Relaxed structures: P63mc InN(11-20) on P4mm BaTiO3(110)

2 cells of InN(11-20) on 3 of BaTiO3(110), with [0001] along [1-10]; the film is strained by −1.2% and −1.8% in the plane and +1.5% along its normal. The learned potential PET-MAD placed the film on the substrate, for up to three pairs of terminations. DFT then relaxed up to 6 Å on each side of the interface, with the rest of the substrate held and the rest of the film rigid, and the same atoms of each slab alone.

The interface (21 Ba, 52 In, 52 N, 63 O and 21 Ti atoms), relaxed in r2SCAN+rVV10:
209
Lattice="0 5.6231 0 -12.1137 0 0 0 0 56" pbc="T T F"
O -10.14 1.396 6.86
O -6.103 1.396 6.86
O -2.065 1.396 6.86
Ba -8.078 5.618 7.881
Ba -4.04 5.618 7.881
Ba -0.002 5.618 7.881
O -8.149 2.929 8.043
O -4.111 2.929 8.043
O -0.073 2.929 8.043
Ti -10.055 2.592 8.124
Ti -6.017 2.592 8.124
Ti -1.979 2.592 8.124
O -10.158 4.353 9.367
O -6.12 4.353 9.367
O -2.082 4.353 9.367
O -10.129 1.456 9.53
O -6.091 1.456 9.53
O -2.053 1.456 9.53
Ti -10.01 5.542 10.837
Ti -5.972 5.542 10.837
Ti -1.934 5.542 10.837
O -8.167 5.612 10.834
O -4.129 5.612 10.834
O -0.091 5.612 10.834
Ba -12.098 2.79 10.88
Ba -8.06 2.79 10.88
Ba -4.022 2.79 10.88
O -10.139 1.406 12.262
O -6.101 1.406 12.262
O -2.063 1.406 12.262
O -10.139 4.217 12.262
O -6.101 4.217 12.262
O -2.063 4.217 12.262
Ba -12.101 0 13.668
Ba -8.063 0 13.668
Ba -4.025 0 13.668
Ti -10.026 2.812 13.668
O -8.161 2.812 13.668
Ti -5.989 2.812 13.668
O -4.123 2.812 13.668
Ti -1.951 2.812 13.668
O -0.085 2.812 13.668
O -10.139 1.406 15.074
O -6.101 1.406 15.074
O -2.063 1.406 15.074
O -10.139 4.217 15.074
O -6.101 4.217 15.074
O -2.063 4.217 15.074
Ti -10.026 0 16.48
O -8.161 0 16.48
Ti -5.989 0 16.48
O -4.123 0 16.48
Ti -1.951 0 16.48
O -0.085 0 16.48
Ba -12.101 2.812 16.48
Ba -8.063 2.812 16.48
Ba -4.025 2.812 16.48
O -10.139 1.406 17.886
O -6.101 1.406 17.886
O -2.063 1.406 17.886
O -10.139 4.217 17.886
O -6.101 4.217 17.886
O -2.063 4.217 17.886
Ba -12.101 0 19.291
Ba -8.063 0 19.291
Ba -4.025 0 19.291
Ti -10.026 2.812 19.291
O -8.161 2.812 19.291
Ti -5.989 2.812 19.291
O -4.123 2.812 19.291
Ti -1.951 2.812 19.291
O -0.085 2.812 19.291
O -2.054 1.327 20.682
O -10.164 1.414 20.707
O -6.088 1.455 20.701
O -2.082 4.11 20.727
O -10.138 4.219 20.653
O -6.097 4.253 20.721
Ti -10.044 0.031 22.006
O -8.186 0.023 22.08
Ba -7.991 2.803 22.051
Ba -0.088 2.818 22.082
Ti -5.955 5.557 22.144
O -4.1 5.588 22.133
O -0.091 5.573 22.13
Ti -1.979 0.088 22.155
Ba -4.008 2.827 22.212
O -10.134 4.114 23.345
O -2.102 1.379 23.402
O -10.151 1.248 23.537
O -6.143 4.345 23.544
O -6.009 1.496 23.565
O -2.052 4.16 23.878
Ti -10.056 2.887 24.658
O -8.176 2.736 24.775
Ba -8.201 5.519 24.836
O -12.025 2.689 24.859
Ba -11.987 5.6 24.956
Ba -4.087 0.041 25.08
Ti -6.257 2.551 25.089
Ti -1.655 2.867 25.265
O -4.496 3.082 25.56
O -1.84 1.191 25.937
O -10.18 4.037 26.045
O -6.404 1.178 26.206
N -1.713 3.733 27.125
N -9.514 1.034 27.428
N -7.312 3.882 27.501
In -3.773 2.898 27.603
N -3.867 0.814 27.74
In -9.305 3.124 27.713
In -1.903 0.172 27.79
In -7.519 0.342 27.862
In -10.604 0.335 29.148
In -0.571 3.099 29.09
N -0.569 0.943 29.242
N -10.656 3.795 29.267
In -6.587 3.173 29.402
N -4.527 3.74 29.418
In -4.654 0.258 29.558
N -6.624 1.048 29.608
N -1.464 3.743 31.014
In -1.478 0.285 31.118
N -9.775 0.968 31.084
In -9.73 3.126 31.108
In -7.742 0.314 31.239
N -3.51 0.946 31.232
In -3.518 3.089 31.181
N -7.676 3.789 31.17
In -10.652 0.307 32.936
In -4.596 0.307 32.936
N -6.638 0.964 32.936
N -0.581 0.964 32.936
In -6.634 3.119 32.936
In -0.577 3.119 32.936
N -10.645 3.775 32.936
N -4.588 3.775 32.936
In -7.624 0.307 34.733
In -1.567 0.307 34.733
N -9.667 0.964 34.733
N -3.61 0.964 34.733
In -9.662 3.119 34.732
In -3.605 3.119 34.732
N -7.616 3.775 34.732
N -1.559 3.775 34.732
In -10.652 0.307 36.529
In -4.596 0.307 36.529
N -6.638 0.964 36.529
N -0.581 0.964 36.529
In -6.634 3.119 36.529
In -0.577 3.119 36.529
N -10.645 3.775 36.529
N -4.588 3.775 36.529
In -7.624 0.307 38.326
In -1.567 0.307 38.326
N -9.667 0.964 38.326
N -3.61 0.964 38.326
In -9.662 3.119 38.325
In -3.605 3.119 38.325
N -7.616 3.775 38.325
N -1.559 3.775 38.325
In -10.652 0.307 40.122
In -4.596 0.307 40.122
N -6.638 0.964 40.123
N -0.581 0.964 40.123
In -6.634 3.119 40.122
In -0.577 3.119 40.122
N -10.645 3.775 40.122
N -4.588 3.775 40.122
In -7.624 0.307 41.919
In -1.567 0.307 41.919
N -9.667 0.964 41.919
N -3.61 0.964 41.919
In -9.662 3.119 41.919
In -3.605 3.119 41.919
N -7.616 3.775 41.919
N -1.559 3.775 41.919
In -10.652 0.307 43.716
In -4.596 0.307 43.716
N -6.638 0.964 43.716
N -0.581 0.964 43.716
In -6.634 3.119 43.715
In -0.577 3.119 43.715
N -10.645 3.775 43.715
N -4.588 3.775 43.715
In -7.634 0.297 45.484
In -1.577 0.297 45.484
N -9.678 0.954 45.52
N -3.621 0.954 45.52
In -9.652 3.109 45.484
In -3.595 3.109 45.484
N -7.607 3.766 45.52
N -1.55 3.766 45.52
In -10.675 0.302 47.34
In -4.618 0.302 47.34
N -6.647 0.964 47.296
N -0.59 0.964 47.296
In -6.611 3.114 47.342
In -0.554 3.114 47.342
N -10.639 3.775 47.297
N -4.582 3.775 47.297
In -7.817 0.167 48.888
In -1.76 0.167 48.888
In -9.47 2.976 48.887
In -3.413 2.976 48.887
N -9.725 0.951 49.141
N -3.668 0.951 49.141
N -7.562 3.764 49.142
N -1.506 3.764 49.142

The strained slab of P63mc InN(11-20) alone (52 In and 52 N atoms), relaxed in r2SCAN+rVV10:
104
Lattice="0 5.6231 0 -12.1137 0 0 0 0 35.84" pbc="T T F"
N -9.723 0.934 7.105
N -3.667 0.934 7.105
N -7.575 3.745 7.105
N -1.518 3.745 7.105
In -7.803 0.161 7.332
In -1.746 0.161 7.332
In -9.495 2.973 7.331
In -3.439 2.973 7.331
In -10.674 0.292 8.907
In -4.617 0.292 8.907
N -6.648 0.954 8.947
N -0.591 0.954 8.947
In -6.623 3.104 8.907
In -0.567 3.104 8.907
N -10.65 3.766 8.947
N -4.593 3.766 8.947
N -9.684 0.944 10.733
N -3.627 0.944 10.733
N -7.613 3.756 10.733
N -1.557 3.756 10.733
In -7.639 0.288 10.752
In -1.582 0.288 10.752
In -9.659 3.099 10.752
In -3.602 3.099 10.752
In -10.659 0.295 12.531
In -4.602 0.295 12.531
N -6.645 0.952 12.531
N -0.588 0.952 12.531
In -6.64 3.107 12.531
In -0.583 3.107 12.531
N -10.651 3.764 12.53
N -4.594 3.764 12.53
In -7.63 0.295 14.328
In -1.574 0.295 14.328
N -9.673 0.952 14.328
N -3.616 0.952 14.328
In -9.669 3.107 14.327
In -3.612 3.107 14.327
N -7.623 3.764 14.327
N -1.566 3.764 14.327
In -10.659 0.295 16.124
In -4.602 0.295 16.124
N -6.645 0.952 16.124
N -0.588 0.952 16.124
In -6.64 3.107 16.124
In -0.583 3.107 16.124
N -10.651 3.764 16.124
N -4.594 3.764 16.124
In -7.63 0.295 17.921
In -1.574 0.295 17.921
N -9.673 0.952 17.921
N -3.616 0.952 17.921
In -9.669 3.107 17.92
In -3.612 3.107 17.92
N -7.623 3.764 17.92
N -1.566 3.764 17.92
In -10.659 0.295 19.717
In -4.602 0.295 19.717
N -6.645 0.952 19.717
N -0.588 0.952 19.717
In -6.64 3.107 19.717
In -0.583 3.107 19.717
N -10.651 3.764 19.717
N -4.594 3.764 19.717
In -7.63 0.295 21.514
In -1.574 0.295 21.514
N -9.673 0.952 21.514
N -3.616 0.952 21.514
In -9.669 3.107 21.513
In -3.612 3.107 21.513
N -7.623 3.764 21.513
N -1.566 3.764 21.513
In -10.659 0.295 23.31
In -4.602 0.295 23.31
N -6.645 0.952 23.31
N -0.588 0.952 23.31
In -6.64 3.107 23.31
In -0.583 3.107 23.31
N -10.651 3.764 23.31
N -4.594 3.764 23.31
In -7.64 0.285 25.079
In -1.583 0.285 25.079
N -9.684 0.942 25.114
N -3.627 0.942 25.114
In -9.658 3.097 25.079
In -3.601 3.097 25.079
N -7.613 3.754 25.115
N -1.557 3.754 25.115
In -10.682 0.291 26.935
In -4.625 0.291 26.935
N -6.654 0.953 26.891
N -0.597 0.953 26.891
In -6.617 3.103 26.936
In -0.56 3.103 26.936
N -10.646 3.764 26.891
N -4.589 3.764 26.891
In -7.823 0.155 28.483
In -1.767 0.155 28.483
In -9.476 2.965 28.482
In -3.419 2.965 28.482
N -9.731 0.94 28.736
N -3.674 0.94 28.736
N -7.569 3.752 28.736
N -1.512 3.752 28.736
